Relaxed structures: F-43m BeS(110) on P-4m2 AlInP2(100) [zincblende (110)]

4 cells of BeS(110) on 3 of AlInP2(100), with [1-10] along [011]; the film is strained by +1.3% and +0.7% in the plane and −0.3% along its normal. The learned potential PET-MAD placed the film on the substrate, for up to three pairs of terminations. DFT then relaxed up to 6 Å on each side of the interface, with the rest of the substrate held and the rest of the film rigid, and the same atoms of each slab alone.

The interface (15 Al, 44 Be, 15 In, 30 P and 44 S atoms), relaxed in r2SCAN+rVV10:
148
Lattice="3.9996 5.688 0 -7.9992 5.688 0 0 0 50.4" pbc="T T F"
P -2.005 3.938 6.574
P 1.995 3.938 6.574
P -2.005 9.625 6.574
In -4.005 5.266 7.156
In -0.006 5.266 7.156
In -4.005 10.954 7.156
P 0 1.528 8.712
Al -1.999 2.82 8.663
P -4 7.216 8.712
P 0 7.216 8.712
Al -5.999 8.508 8.663
Al -1.999 8.508 8.663
P -1.998 4.105 10.705
P 2.001 4.105 10.705
P -1.999 9.793 10.705
In -3.997 5.67 10.752
In 0.002 5.67 10.752
In -3.997 11.358 10.752
P 0 1.55 12.72
Al -2 2.844 12.72
Al 2 2.844 12.72
P -4 7.238 12.72
P 0 7.238 12.72
Al -2 8.532 12.72
In 0 0 14.72
P -2 4.138 14.72
P 2 4.138 14.72
In -4 5.688 14.72
In 0 5.688 14.72
P -2 9.826 14.72
P 0 1.55 16.72
Al -2 2.844 16.72
Al 2 2.844 16.72
P -4 7.238 16.72
P 0 7.238 16.72
Al -2 8.532 16.72
In 0 0 18.72
P -2 4.138 18.72
P 2 4.138 18.72
In -4 5.688 18.72
In 0 5.688 18.72
P -2 9.826 18.72
P 0.019 1.593 20.681
Al -1.997 2.832 20.726
Al 2.017 2.868 20.717
P -0.02 7.241 20.708
Al -2.031 8.483 20.675
P -4.01 7.163 20.822
P 1.988 4.329 22.568
P -2.085 9.836 22.609
In 0.038 0.113 22.709
In -0.117 5.721 22.726
P -1.937 3.961 22.835
In -3.959 5.459 22.778
Al 2.037 3.208 24.623
P -4.101 7.268 24.58
Al -2.147 8.614 24.587
P -0.215 7.34 24.696
P 0.321 1.506 24.771
Al -1.842 2.431 24.763
Be -6.781 6.292 26.524
S -0.691 4.234 26.6
Be -0.399 6.373 26.62
Be -4.799 9.22 26.643
S -2.708 9.834 26.563
S -4.701 7.007 26.659
S 1.557 7.076 26.961
Be -2.341 3.369 27.322
Be 0.376 3.478 28.329
Be -3.56 6.328 28.347
S -1.598 7.048 28.299
Be -1.697 9.148 28.322
S 0.461 1.339 28.389
S 2.361 4.202 28.425
S -3.707 4.236 28.454
Be 2.517 6.298 28.552
Be -2.624 3.472 30.15
S -0.632 4.188 30.08
Be -6.576 6.32 30.099
Be -0.63 6.325 30.071
S -4.586 7.041 30.077
Be -4.624 9.161 30.103
S -2.628 9.877 30.082
S 1.376 7.038 30.158
S 0.38 1.348 31.814
Be 0.384 3.476 31.815
S -3.619 4.192 31.814
S 2.38 4.192 31.814
Be -3.615 6.32 31.815
Be 2.384 6.32 31.815
S -1.619 7.036 31.814
Be -1.615 9.164 31.815
Be -2.615 3.476 33.53
S -0.62 4.192 33.529
Be -6.615 6.32 33.53
Be -0.615 6.32 33.53
S -4.619 7.036 33.529
S 1.38 7.036 33.529
Be -4.615 9.164 33.53
S -2.619 9.88 33.529
S 0.38 1.348 35.245
Be 0.384 3.476 35.245
S -3.619 4.192 35.245
S 2.38 4.192 35.245
Be -3.615 6.32 35.245
Be 2.384 6.32 35.245
S -1.619 7.036 35.245
Be -1.615 9.164 35.245
Be -2.615 3.476 36.96
S -0.62 4.192 36.96
Be -6.615 6.32 36.96
Be -0.615 6.32 36.96
S -4.619 7.036 36.96
S 1.38 7.036 36.96
Be -4.615 9.164 36.96
S -2.619 9.88 36.96
S 0.38 1.348 38.675
Be 0.384 3.476 38.676
S -3.619 4.192 38.675
S 2.38 4.192 38.675
Be -3.615 6.32 38.676
Be 2.384 6.32 38.676
S -1.619 7.036 38.675
Be -1.615 9.164 38.676
Be -2.612 3.473 40.363
S -0.614 4.189 40.39
Be -6.612 6.317 40.363
Be -0.612 6.317 40.363
S -4.614 7.033 40.39
S 1.386 7.033 40.39
Be -4.612 9.161 40.363
S -2.614 9.877 40.39
S 0.376 1.348 42.088
Be 0.383 3.474 42.138
S -3.624 4.192 42.088
S 2.375 4.192 42.088
Be -3.617 6.318 42.138
Be 2.383 6.318 42.138
S -1.624 7.036 42.088
Be -1.617 9.162 42.138
Be -2.337 3.275 43.388
Be -6.337 6.119 43.388
Be -0.338 6.119 43.388
Be -4.337 8.963 43.388
S -0.578 4.161 43.871
S -4.577 7.005 43.871
S 1.422 7.005 43.871
S -2.578 9.849 43.871

The strained slab of F-43m BeS(110) alone (44 Be and 44 S atoms), relaxed in r2SCAN+rVV10:
88
Lattice="3.9996 5.688 0 -7.9992 5.688 0 0 0 30.72" pbc="T T F"
S -0.593 4.156 6.724
S -4.593 7 6.724
S 1.407 7 6.724
S -2.593 9.844 6.724
Be -2.362 3.276 7.186
Be -6.362 6.12 7.186
Be -0.363 6.121 7.186
Be -4.362 8.964 7.186
S 0.368 1.338 8.508
Be 0.373 3.466 8.45
S -3.631 4.182 8.508
S 2.368 4.182 8.508
Be -3.627 6.31 8.45
Be 2.373 6.31 8.45
S -1.632 7.026 8.508
Be -1.627 9.154 8.45
Be -2.623 3.462 10.236
S -0.621 4.175 10.214
Be -6.623 6.306 10.237
Be -0.623 6.306 10.236
S -4.621 7.019 10.214
S 1.378 7.019 10.214
Be -4.623 9.15 10.236
S -2.621 9.863 10.214
S 0.369 1.338 11.93
Be 0.374 3.466 11.931
S -3.63 4.182 11.93
S 2.369 4.182 11.93
Be -3.626 6.31 11.931
Be 2.373 6.31 11.931
S -1.63 7.026 11.93
Be -1.626 9.154 11.931
Be -2.626 3.466 13.646
S -0.63 4.182 13.646
Be -6.626 6.31 13.646
Be -0.626 6.31 13.646
S -4.63 7.026 13.646
S 1.369 7.026 13.646
Be -4.626 9.154 13.646
S -2.63 9.87 13.646
S 0.369 1.338 15.361
Be 0.374 3.466 15.361
S -3.63 4.182 15.361
S 2.369 4.182 15.361
Be -3.626 6.31 15.361
Be 2.373 6.31 15.361
S -1.63 7.026 15.361
Be -1.626 9.154 15.361
Be -2.626 3.466 17.077
S -0.63 4.182 17.076
Be -6.626 6.31 17.077
Be -0.626 6.31 17.077
S -4.63 7.026 17.076
S 1.369 7.026 17.076
Be -4.626 9.154 17.077
S -2.63 9.87 17.076
S 0.369 1.338 18.791
Be 0.374 3.466 18.792
S -3.63 4.182 18.791
S 2.369 4.182 18.791
Be -3.626 6.31 18.792
Be 2.373 6.31 18.792
S -1.63 7.026 18.791
Be -1.626 9.154 18.792
Be -2.623 3.463 20.479
S -0.625 4.178 20.506
Be -6.623 6.307 20.479
Be -0.623 6.307 20.479
S -4.625 7.022 20.506
S 1.375 7.022 20.506
Be -4.623 9.151 20.479
S -2.625 9.866 20.506
S 0.365 1.338 22.204
S -3.635 4.182 22.204
S 2.364 4.182 22.204
S -1.635 7.026 22.204
Be 0.372 3.463 22.254
Be -3.628 6.307 22.254
Be 2.372 6.307 22.254
Be -1.628 9.151 22.254
Be -2.348 3.264 23.504
Be -6.348 6.108 23.504
Be -0.348 6.108 23.504
Be -4.348 8.952 23.504
S -0.589 4.151 23.988
S -4.588 6.995 23.988
S 1.411 6.995 23.988
S -2.588 9.839 23.988

The interface (15 Al, 44 Be, 15 In, 30 P and 44 S atoms), relaxed in r2SCAN+rVV10:
148
Lattice="3.9996 5.688 0 -7.9992 5.688 0 0 0 51.2" pbc="T T F"
P -0.003 1.447 6.865
P -4.002 7.135 6.865
P -0.003 7.135 6.865
Al -2.002 2.474 7.539
Al -6.002 8.162 7.539
Al -2.002 8.162 7.539
In 0.002 0.021 8.99
In -3.998 5.709 8.99
In 0.002 5.709 8.99
P -2 4.163 9.158
P 2 4.163 9.158
P -2 9.851 9.158
P 0.001 1.526 11.077
Al -1.999 2.829 11.135
P -3.999 7.214 11.077
P 0.001 7.214 11.077
Al -5.998 8.517 11.135
Al -1.998 8.517 11.135
In 0 0 13.106
P -2 4.138 13.106
P 2 4.138 13.106
In -4 5.688 13.106
In 0 5.688 13.106
P -2 9.826 13.106
P 0 1.55 15.106
Al -2 2.844 15.106
Al 2 2.844 15.106
P -4 7.238 15.106
P 0 7.238 15.106
Al -2 8.532 15.106
In 0 0 17.106
P -2 4.138 17.106
P 2 4.138 17.106
In -4 5.688 17.106
In 0 5.688 17.106
P -2 9.826 17.106
P 0 1.55 19.106
Al -2 2.844 19.106
Al 2 2.844 19.106
P -4 7.238 19.106
P 0 7.238 19.106
Al -2 8.532 19.106
P 1.97 4.142 21.065
In -0.028 5.646 21.058
In 3.988 5.68 21.107
P -1.974 9.877 21.066
P -2.015 4.091 21.182
In -3.976 5.728 21.151
Al 1.894 2.845 23.039
P -0.025 7.226 23.022
P -4.006 7.44 23.014
Al -1.923 8.627 23.075
P 0.008 1.404 23.222
Al -1.981 2.687 23.153
P -2.167 4.279 24.932
In -3.85 10.844 24.949
P 1.805 4.121 25.021
In -0.096 5.694 24.967
P -5.591 4.138 25.066
In -4.026 6.271 25.24
Be -0.796 9.017 26.968
Be 1.64 3.342 27.096
S -2.68 3.999 27.053
S -6.619 6.932 27.154
S -0.713 6.897 27.154
Be -2.713 6.196 27.264
S -4.452 9.764 27.459
Be -0.302 0.358 27.796
Be -1.539 3.34 28.814
S 0.415 4.073 28.769
Be 0.335 6.177 28.849
S -1.669 1.25 28.932
S -5.536 4.055 28.863
Be -5.604 6.19 28.869
S -3.616 6.896 28.973
Be -3.492 9.007 29.048
Be -0.604 0.496 30.649
Be -4.563 3.344 30.584
Be 1.385 3.351 30.564
S -2.565 4.052 30.559
Be -2.591 6.17 30.628
S -6.615 6.904 30.6
S -0.601 6.899 30.6
S -4.608 9.749 30.668
S -1.598 1.213 32.317
Be -1.594 3.341 32.317
S -5.598 4.057 32.317
S 0.401 4.057 32.317
Be -5.594 6.185 32.317
Be 0.406 6.185 32.317
S -3.598 6.901 32.317
Be -3.594 9.029 32.317
Be -0.594 0.497 34.033
Be -4.594 3.341 34.033
Be 1.406 3.341 34.033
S -2.598 4.057 34.032
Be -2.594 6.185 34.033
S -6.598 6.901 34.032
S -0.598 6.901 34.032
S -4.598 9.745 34.032
S -1.598 1.213 35.748
Be -1.594 3.341 35.748
S -5.598 4.057 35.748
S 0.401 4.057 35.748
Be -5.594 6.185 35.748
Be 0.406 6.185 35.748
S -3.598 6.901 35.748
Be -3.594 9.029 35.748
Be -0.594 0.497 37.463
Be -4.594 3.341 37.463
Be 1.406 3.341 37.463
S -2.598 4.057 37.463
Be -2.594 6.185 37.463
S -6.598 6.901 37.463
S -0.598 6.901 37.463
S -4.598 9.745 37.463
S -1.598 1.213 39.178
Be -1.594 3.341 39.179
S -5.598 4.057 39.178
S 0.401 4.057 39.178
Be -5.594 6.185 39.179
Be 0.406 6.185 39.179
S -3.598 6.901 39.178
Be -3.594 9.029 39.179
Be -0.591 0.494 40.866
Be -4.591 3.338 40.866
Be 1.409 3.338 40.866
S -2.593 4.053 40.893
Be -2.591 6.182 40.866
S -6.592 6.897 40.893
S -0.593 6.897 40.893
S -4.593 9.741 40.893
S -1.603 1.213 42.591
Be -1.596 3.338 42.641
S -5.603 4.057 42.591
S 0.397 4.057 42.591
Be -5.595 6.182 42.641
Be 0.404 6.182 42.641
S -3.603 6.901 42.591
Be -3.595 9.026 42.641
Be -0.316 0.295 43.891
Be -4.316 3.139 43.891
Be 1.683 3.139 43.891
Be -2.316 5.983 43.891
S -2.556 4.026 44.374
S -6.556 6.87 44.374
S -0.557 6.87 44.374
S -4.556 9.714 44.374
